Relaxed surfaces of Ba2Nb5O9 (P4/mmm)

Miller indices refer to the conventional cell with roughly a = 4.2 Å, c = 12.2 Å. A slab's termination, or an adsorbate's site, needn't be the most stable one. Unless it was free, the lattice is the bulk crystal's, which may come from another functional.

A (001) slab (Ba2Nb5O9), relaxed in RPBE with the first 5 atoms held:
16
Lattice="4.2265 0 0 0 4.2265 0 0 0 26.2298" pbc="T T F"
O 2.113 2.113 11.98
Ba 0 0 12.075
O 2.113 0 14.07
O 0 2.113 14.07
Nb 2.113 2.113 14.182
O 2.113 2.113 7.997
Ba 0 0 8.077
O 2.113 0 9.946
O 0 2.113 9.946
Nb 2.113 2.113 9.964
O 0 0 16.171
Nb 2.113 0 16.237
Nb 0 2.113 16.237
Nb 2.113 2.113 18.202
O 2.113 0 18.301
O 0 2.113 18.301

A (001) slab with C added as an adsorbate (Ba4CNb10O18), relaxed in RPBE with the first 22 atoms held:
33
Lattice="4.2265 4.2265 0 -4.2265 4.2265 0 0 0 26.2298" pbc="T T F"
O 0 2.113 6.679
O -2.113 4.226 6.679
O 2.113 4.226 6.679
O 0 6.34 6.679
Nb -2.113 2.113 6.777
Nb 2.113 2.113 6.777
Nb 0 2.113 8.743
Nb -2.113 4.226 8.743
Nb 2.113 4.226 8.743
Nb 0 6.34 8.743
O 0 0 8.809
O 0 4.226 8.809
Nb -2.113 2.113 10.798
Nb 2.113 2.113 10.798
O 0 2.113 10.909
O -2.113 4.226 10.909
O 2.113 4.226 10.909
O 0 6.34 10.909
Ba 0 0 12.904
Ba 0 4.226 12.904
O -2.113 2.113 13
O 2.113 2.113 13
Nb -2.107 2.113 14.989
O 0.019 2.113 15.043
O -2.109 4.243 15.047
O 2.117 4.21 15.047
Nb -2.11 6.34 15.063
O -0.014 6.34 15.051
O -2.105 2.113 17.001
O 2.11 2.113 17.008
Ba -4.216 4.228 17.14
Ba 0.011 4.225 17.14
C -2.105 2.113 18.317

A (001) slab with C added as an adsorbate (Ba4CNb10O18), relaxed in RPBE with the first 20 atoms held:
33
Lattice="4.2265 4.2265 0 -4.2265 4.2265 0 0 0 26.2298" pbc="T T F"
O -2.113 2.113 6.747
O 2.113 2.113 6.747
Ba 0 0 6.827
Ba 0 4.226 6.827
Nb -2.113 2.113 8.714
O 0 2.113 8.696
Nb 2.113 2.113 8.714
O -2.113 4.226 8.696
O 2.113 4.226 8.696
O 0 6.34 8.696
O -2.113 2.113 10.73
O 2.113 2.113 10.73
Ba 0 0 10.825
Ba 0 4.226 10.825
O 0 2.113 12.82
O -2.113 4.226 12.82
O 2.113 4.226 12.82
O 0 6.34 12.82
Nb -2.113 2.113 12.932
Nb 2.113 2.113 12.932
O 0 0 14.955
Nb -0.045 2.113 14.993
Nb -2.113 4.182 14.993
O 0 4.226 14.955
Nb 2.113 4.271 14.993
Nb 0.045 6.34 14.993
Nb -2.113 2.113 17.017
O -0.053 2.113 17.011
O -2.113 4.173 17.011
O 2.113 4.28 17.011
O 0.053 6.34 17.011
Nb 2.113 2.113 17.397
C 2.113 2.113 19.189

A (001) slab (Ba2Nb5O9), relaxed in RPBE with the first 9 atoms held:
16
Lattice="4.2265 0 0 0 4.2265 0 0 0 26.2298" pbc="T T F"
O 2.113 0 6.679
O 0 2.113 6.679
Nb 2.113 2.113 6.777
Nb 2.113 0 8.743
Nb 0 2.113 8.743
O 0 0 8.809
Nb 2.113 2.113 10.798
O 2.113 0 10.909
O 0 2.113 10.909
Ba 0 0 12.818
O 2.113 2.113 12.999
O 2.113 0 15.024
O 0 2.113 15.024
Nb 2.113 2.113 15.007
Ba 0 0 16.875
O 2.113 2.113 16.973

A (001) slab with H added as an adsorbate (Ba8HNb20O36), relaxed in RPBE with the first 36 atoms held:
65
Lattice="8.4529 0 0 0 8.4529 0 0 0 26.2298" pbc="T T F"
O 2.113 0 6.679
O 6.34 0 6.679
O 0 2.113 6.679
O 4.226 2.113 6.679
O 2.113 4.226 6.679
O 6.34 4.226 6.679
O 0 6.34 6.679
O 4.226 6.34 6.679
Nb 2.113 2.113 6.777
Nb 6.34 2.113 6.777
Nb 2.113 6.34 6.777
Nb 6.34 6.34 6.777
Nb 2.113 0 8.743
Nb 6.34 0 8.743
Nb 0 2.113 8.743
Nb 4.226 2.113 8.743
Nb 2.113 4.226 8.743
Nb 6.34 4.226 8.743
Nb 0 6.34 8.743
Nb 4.226 6.34 8.743
O 0 0 8.809
O 4.226 0 8.809
O 0 4.226 8.809
O 4.226 4.226 8.809
Nb 2.113 2.113 10.798
Nb 6.34 2.113 10.798
Nb 2.113 6.34 10.798
Nb 6.34 6.34 10.798
O 2.113 0 10.909
O 6.34 0 10.909
O 0 2.113 10.909
O 4.226 2.113 10.909
O 2.113 4.226 10.909
O 6.34 4.226 10.909
O 0 6.34 10.909
O 4.226 6.34 10.909
Ba 0 0.011 12.864
Ba 4.226 0.023 12.853
Ba 0 4.216 12.864
Ba 4.226 4.203 12.853
O 2.111 2.113 12.999
O 6.342 2.113 12.999
O 2.059 6.34 12.972
O 6.394 6.34 12.972
O 4.226 6.34 14.842
O 2.107 0.003 15.013
O 6.346 0.003 15.013
O 0 2.113 15.005
Nb 2.079 2.113 15.037
O 4.226 2.113 15.019
Nb 6.374 2.113 15.037
O 2.107 4.224 15.013
O 6.346 4.224 15.013
Nb 2.126 6.34 14.983
Nb 6.327 6.34 14.983
O 0 6.34 15.116
Ba 4.226 4.242 16.869
O 2.342 6.34 16.899
O 6.111 6.34 16.899
Ba 4.226 8.437 16.869
O 2.132 2.113 16.977
O 6.321 2.113 16.977
Ba 0 4.376 17.088
Ba 0 8.303 17.088
H 0 6.34 18.826

A (001) slab with H added as an adsorbate (Ba8HNb20O36), relaxed in RPBE with the first 36 atoms held:
65
Lattice="8.4529 0 0 0 8.4529 0 0 0 26.2298" pbc="T T F"
O 2.113 0 6.679
O 6.34 0 6.679
O 0 2.113 6.679
O 4.226 2.113 6.679
O 2.113 4.226 6.679
O 6.34 4.226 6.679
O 0 6.34 6.679
O 4.226 6.34 6.679
Nb 2.113 2.113 6.777
Nb 6.34 2.113 6.777
Nb 2.113 6.34 6.777
Nb 6.34 6.34 6.777
Nb 2.113 0 8.743
Nb 6.34 0 8.743
Nb 0 2.113 8.743
Nb 4.226 2.113 8.743
Nb 2.113 4.226 8.743
Nb 6.34 4.226 8.743
Nb 0 6.34 8.743
Nb 4.226 6.34 8.743
O 0 0 8.809
O 4.226 0 8.809
O 0 4.226 8.809
O 4.226 4.226 8.809
Nb 2.113 2.113 10.798
Nb 6.34 2.113 10.798
Nb 2.113 6.34 10.798
Nb 6.34 6.34 10.798
O 2.113 0 10.909
O 6.34 0 10.909
O 0 2.113 10.909
O 4.226 2.113 10.909
O 2.113 4.226 10.909
O 6.34 4.226 10.909
O 0 6.34 10.909
O 4.226 6.34 10.909
Ba 4.226 4.226 12.863
Ba 8.44 4.225 12.861
Ba 4.225 8.44 12.861
Ba 8.443 8.443 12.878
O 2.095 2.095 12.98
O 6.367 2.107 12.989
O 6.349 6.349 12.995
O 2.107 6.367 12.989
O 4.231 2.097 14.948
O 2.097 4.231 14.948
Nb 2.099 2.099 14.996
Nb 6.32 2.087 15.012
O 6.333 4.225 14.997
Nb 2.087 6.32 15.012
O 4.225 6.333 14.997
Nb 6.333 6.333 15.026
O 8.451 6.305 15.027
O 6.305 8.451 15.027
O 2.111 0.002 15.06
O 0.002 2.111 15.06
O 2.243 2.243 16.912
O 6.265 2.168 16.946
Ba 4.208 4.208 16.9
Ba 8.451 4.158 16.943
O 2.168 6.265 16.946
Ba 4.158 8.451 16.943
O 6.311 6.311 16.964
Ba 8.445 8.445 17.121
H 0.571 0.571 19.408

A (001) slab with CO added as an adsorbate (Ba8CNb20O37), relaxed in RPBE with the first 28 atoms held:
66
Lattice="8.4529 0 0 0 8.4529 0 0 0 26.2298" pbc="T T F"
O 2.113 2.113 6.747
O 6.34 2.113 6.747
O 2.113 6.34 6.747
O 6.34 6.34 6.747
Ba 0 0 6.827
Ba 4.226 0 6.827
Ba 0 4.226 6.827
Ba 4.226 4.226 6.827
O 2.113 0 8.696
O 6.34 0 8.696
O 0 2.113 8.696
Nb 2.113 2.113 8.714
O 4.226 2.113 8.696
Nb 6.34 2.113 8.714
O 2.113 4.226 8.696
O 6.34 4.226 8.696
O 0 6.34 8.696
Nb 2.113 6.34 8.714
O 4.226 6.34 8.696
Nb 6.34 6.34 8.714
O 2.113 2.113 10.73
O 6.34 2.113 10.73
O 2.113 6.34 10.73
O 6.34 6.34 10.73
Ba 0 0 10.825
Ba 4.226 0 10.825
Ba 0 4.226 10.825
Ba 4.226 4.226 10.825
O 2.113 0 12.794
O 0 2.113 12.794
O 4.227 2.113 12.794
O 2.113 4.227 12.794
O 6.34 4.229 12.795
O 4.229 6.34 12.795
O 8.45 6.34 12.795
O 6.34 8.45 12.795
Nb 2.113 2.113 12.901
Nb 6.34 2.113 12.906
Nb 2.113 6.34 12.906
Nb 6.34 6.34 12.908
O 4.228 4.228 14.897
O 8.452 4.228 14.897
O 4.228 8.452 14.897
O 8.452 8.452 14.897
Nb 6.34 0.006 14.964
Nb 4.229 2.113 14.963
Nb 8.451 2.113 14.963
Nb 2.113 4.229 14.963
Nb 6.34 4.221 14.964
Nb 0.005 6.34 14.964
Nb 4.221 6.34 14.964
Nb 2.113 8.451 14.962
Nb 2.113 2.113 16.933
Nb 6.34 2.113 16.939
Nb 2.114 6.34 16.939
O 2.113 0.004 17.024
O 6.34 0.036 17.014
O 0.004 2.113 17.024
O 4.222 2.113 17.024
O 2.113 4.222 17.024
O 6.34 4.191 17.014
O 0.036 6.34 17.014
O 4.191 6.34 17.014
Nb 6.34 6.34 17.031
C 6.345 6.342 19.198
O 6.353 6.345 20.356

A (001) slab with CO added as an adsorbate (Ba8CNb20O37), relaxed in RPBE with the first 36 atoms held:
66
Lattice="8.4529 0 0 0 8.4529 0 0 0 26.2298" pbc="T T F"
O 2.113 0 6.679
O 6.34 0 6.679
O 0 2.113 6.679
O 4.226 2.113 6.679
O 2.113 4.226 6.679
O 6.34 4.226 6.679
O 0 6.34 6.679
O 4.226 6.34 6.679
Nb 2.113 2.113 6.777
Nb 6.34 2.113 6.777
Nb 2.113 6.34 6.777
Nb 6.34 6.34 6.777
Nb 2.113 0 8.743
Nb 6.34 0 8.743
Nb 0 2.113 8.743
Nb 4.226 2.113 8.743
Nb 2.113 4.226 8.743
Nb 6.34 4.226 8.743
Nb 0 6.34 8.743
Nb 4.226 6.34 8.743
O 0 0 8.809
O 4.226 0 8.809
O 0 4.226 8.809
O 4.226 4.226 8.809
Nb 2.113 2.113 10.798
Nb 6.34 2.113 10.798
Nb 2.113 6.34 10.798
Nb 6.34 6.34 10.798
O 2.113 0 10.909
O 6.34 0 10.909
O 0 2.113 10.909
O 4.226 2.113 10.909
O 2.113 4.226 10.909
O 6.34 4.226 10.909
O 0 6.34 10.909
O 4.226 6.34 10.909
Ba 4.226 4.225 12.832
Ba 8.452 4.225 12.829
Ba -0.001 8.451 12.836
Ba 4.225 8.451 12.829
O 2.107 2.107 12.997
O 6.346 2.107 12.997
O 2.106 6.347 12.997
O 6.348 6.347 12.997
O 0 2.112 15.035
Nb 2.108 2.106 15.008
O 4.226 2.106 15.007
Nb 6.339 2.106 15.007
O 2.108 4.226 15.005
O 6.34 4.226 15.004
O -0.001 6.334 15.039
Nb 2.108 6.337 15.007
O 4.226 6.339 15.002
Nb 6.339 6.337 15.007
O 2.114 8.452 15.036
O 6.335 8.452 15.037
Ba 4.223 4.221 16.867
Ba 8.448 4.217 16.878
Ba 4.221 8.444 16.877
O 2.141 2.144 16.967
O 6.317 2.146 16.967
O 2.148 6.315 16.966
O 6.309 6.313 16.966
Ba 8.448 8.445 16.957
C 8.45 8.397 20.102
O 8.447 8.367 21.264
